Relaxed surfaces of Ag2CdSnS4 (I-4)

Miller indices refer to the conventional cell with roughly a = 5.9 Å, c = 11.2 Å. A slab's termination, or an adsorbate's site, needn't be the most stable one. Unless it was free, the lattice is the bulk crystal's, which may come from another functional.

A (101) slab (6 Ag, 3 Cd, 12 S and 3 Sn atoms), relaxed in r2SCAN+rVV10 with the first 10 atoms held:
24
Lattice="5.8502 0 0 -2.9251 6.3723 0 0 0 29.2716" pbc="T T F"
S 1.402 5.608 11.677
Ag 2.925 3.687 12.397
S 1.403 1.766 13.119
Ag 0 6.202 13.697
S -1.402 4.21 14.381
Sn 0 2.344 14.996
S 4.447 0.478 15.61
Cd 2.925 4.859 16.295
S 1.402 2.922 16.874
Ag 2.925 1.001 17.595
S 0.991 4.436 7.64
Ag 2.817 5.846 8.15
Ag 2.606 3.026 8.861
S 1.63 0.673 9.199
Sn 0.028 5.063 9.77
S -1.375 3.187 10.405
Cd 0.003 1.172 11.157
S -1.504 5.441 18.264
Ag 0.202 3.717 19.051
S 4.625 1.617 19.373
Sn 3.009 6.093 20.222
Cd 2.683 2.14 20.835
S 1.571 4.345 20.997
S 1.493 0.346 21.988

A (110) slab (12 Ag, 6 Cd, 24 S and 6 Sn atoms), relaxed in r2SCAN+rVV10:
48
Lattice="8.2734 0 0 0 11.3225 0 0 0 26.8101" pbc="T T F"
S 0.135 4.481 7.147
S 4.333 10.132 7.11
Ag 3.067 8.4 8.038
Cd 1.189 2.709 8.235
S 6.458 7.361 8.824
S 6.03 1.616 9.083
Sn 8.218 5.797 9.145
Sn 4.255 11.271 9.143
S 1.986 0.912 9.529
S 2.168 6.781 9.48
Ag 4.722 6.002 9.816
Ag 7.698 0.102 9.955
S 8.203 4.361 11.147
Ag 6.104 8.253 11.137
Ag 1.929 2.819 11.274
Cd 6.218 2.771 11.339
Cd 2.257 8.546 11.309
S 4.283 10.048 11.27
S 4.092 4.201 11.384
S 8.271 9.705 11.588
Ag 0.018 5.702 13.335
S 1.961 1.396 13.405
S 6.353 1.352 13.445
Sn 4.093 5.595 13.368
S 6.057 7.013 13.365
S 2.176 7.057 13.405
Sn 0.044 11.256 13.442
Ag 4.119 0.041 13.475
S 4.139 4.044 15.222
S 0.045 9.862 15.426
Cd 1.879 2.885 15.501
S 8.127 4.387 15.54
Cd 6.192 8.432 15.471
Ag 2.208 8.48 15.536
Ag 6.307 2.592 15.674
S 4.207 10.023 15.663
Ag 4.712 5.763 16.855
Ag 7.688 0.34 16.994
S 1.969 1.119 17.33
S 2.15 6.573 17.281
Sn 4.192 0.135 17.665
Sn 8.155 5.61 17.667
S 6.38 7.277 17.727
S 5.952 1.7 17.986
Cd 2.948 8.37 18.575
Ag 1.07 2.739 18.772
S 8.077 4.47 19.7
S 4.002 10.143 19.663

A (101) slab (12 Ag, 6 Cd, 24 S and 6 Sn atoms), relaxed in r2SCAN+rVV10 with the first 22 atoms held:
48
Lattice="7.0116 0 0 -2.1304 10.6336 0 0 0 29.9923" pbc="T T F"
S -0.06 1.703 11.677
S 2.381 7.02 11.677
Ag 4.571 1.12 12.397
Ag 0 6.437 12.397
S 3.46 3.305 13.119
S -1.111 8.622 13.119
Ag 1.065 2.73 13.697
Ag 3.506 8.046 13.697
S -0.16 4.835 14.381
S 2.281 10.151 14.381
Sn 4.571 4.339 14.996
Sn 0 9.656 14.996
S 1.02 1.076 15.61
S 3.461 6.392 15.61
Cd 5.636 0.631 16.295
Cd 1.065 5.948 16.295
S 4.511 2.823 16.874
S -0.06 8.14 16.874
Ag 2.13 2.241 17.595
Ag 4.571 7.557 17.595
S 1.019 4.425 18.316
S 3.46 9.742 18.316
S 1.35 7.769 7.702
S 5.82 2.506 7.776
Ag 6.379 0.27 8.26
S 2.203 3.731 9.05
Ag -0.38 6.781 8.99
Ag 3.798 1.794 9.073
S 4.738 8.782 9.192
Sn -0.025 3.21 9.742
Sn 2.357 8.445 9.679
S 1.302 10.497 10.538
S 5.806 5.175 10.57
Cd 3.327 4.796 10.985
Cd -1.145 10.125 11.005
Ag 5.69 3.658 18.911
Ag 1.183 8.861 18.955
S 2.082 0.468 19.454
S 4.324 5.806 19.475
Sn 6.765 0.291 20.094
Sn 2.073 5.279 20.275
Cd 3.316 2.096 20.841
Cd 5.36 7.468 20.879
S 5.78 2.259 21.008
S 0.85 7.282 20.969
Ag 2.595 8.683 21.664
S 2.169 3.845 22.125
S 4.755 9.515 22.116

A (112) slab (8 Ag, 4 Cd, 16 S and 4 Sn atoms), relaxed in r2SCAN+rVV10 with the first 8 atoms held:
32
Lattice="7.0116 0 0 0 8.2734 0 0 0 27.6455" pbc="T T F"
S 2.071 4.137 13.765
S 1.971 -0.001 13.902
S 5.591 1.984 13.88
S 5.59 6.29 13.881
Sn 6.701 0 14.692
Cd 3.196 2.068 14.692
Ag 6.701 4.137 14.692
Ag 3.196 6.205 14.692
S 3.688 6.444 6.843
S 0.003 8.263 7.097
S 3.699 2.083 7.168
Sn 4.758 0.025 7.922
Ag 3.992 4.419 8.139
Cd 1.529 1.577 8.195
Ag 1.636 6.63 8.181
S 4.467 8.214 10.358
S 0.967 6.046 10.492
S 0.946 2.149 10.555
S 4.399 4.087 10.608
Cd 5.589 6.204 11.345
Ag 2.066 8.228 11.316
Ag 5.542 1.948 11.358
Sn 2.115 4.102 11.363
S 6.631 8.25 17.12
S 3.161 2 17.217
S 6.261 4.078 17.228
S 3.053 5.856 17.213
Ag 0.768 2.227 17.43
Ag 4.136 8.017 17.376
Cd 0.656 6.028 17.583
Sn 4.095 3.947 18.445
S 3.976 3.97 20.667

A (103) slab (16 Ag, 8 Cd, 32 S and 8 Sn atoms), relaxed in r2SCAN+rVV10 with the first 22 atoms held:
64
Lattice="10.8449 0 0 3.1558 11.2668 0 0 0 27.0858" pbc="T T F"
S 4.371 0.356 11.627
S 5.948 5.99 11.627
Ag 7.488 3.978 11.957
Ag 9.066 9.611 11.957
S 9.849 4.898 12.288
S 11.427 10.532 12.288
Cd 11.333 2.901 12.75
Cd 12.911 8.534 12.75
S 2.858 3.694 13.147
S 4.436 9.328 13.147
Sn 4.333 1.824 13.543
Sn 5.911 7.457 13.543
S 6.564 2.655 13.938
S 8.142 8.288 13.938
Ag 8.177 0.747 14.336
Ag 9.755 6.381 14.336
S 10.482 1.682 14.798
S 12.06 7.316 14.798
Ag 2.755 5.304 15.129
Ag 4.333 10.937 15.129
S 3.537 0.591 15.46
S 5.115 6.224 15.46
S 8.091 11.244 7.726
S 6.015 5.02 7.893
Sn 5.67 11.212 8.021
S 10.656 4.925 8.289
S 12.29 10.38 8.349
Ag 8.272 4.341 8.55
Ag 9.886 9.852 8.665
S 4.406 3.967 8.774
S 5.27 8.922 8.938
Ag 11.306 2.943 9.4
Cd 6.77 6.933 9.395
Ag 2.842 8.604 9.385
Cd 5.306 1.708 9.498
S 9.043 7.939 10.029
S 7.697 2.335 10.057
Sn 9.09 0.408 10.315
Sn 10.643 6.164 10.348
S 0.528 1.114 10.923
S 2.071 6.794 10.892
Ag 3.784 4.718 11.033
Ag 5.401 10.352 10.972
Cd 7.927 9.703 15.936
Cd 6.462 4.146 15.977
S 10.446 10.459 16.213
S 8.889 5.042 16.353
Sn 10.445 3.24 16.662
Sn 12.108 8.754 16.714
S 1.921 3.771 16.975
S 3.574 9.441 17.106
Ag 8.172 0.848 17.625
Ag 3.616 1.934 17.646
Ag 5.137 7.421 17.722
Ag 9.18 7.092 17.792
S 5.494 3.564 18.239
S 7.318 8.722 18.159
Cd 0.731 0.236 18.447
Cd 2.481 5.79 18.354
S 9.854 2.079 18.726
S 11.535 7.491 18.682
S 4.786 5.328 19.154
Sn 8.028 10.912 19.238
S 2.739 0.74 19.745
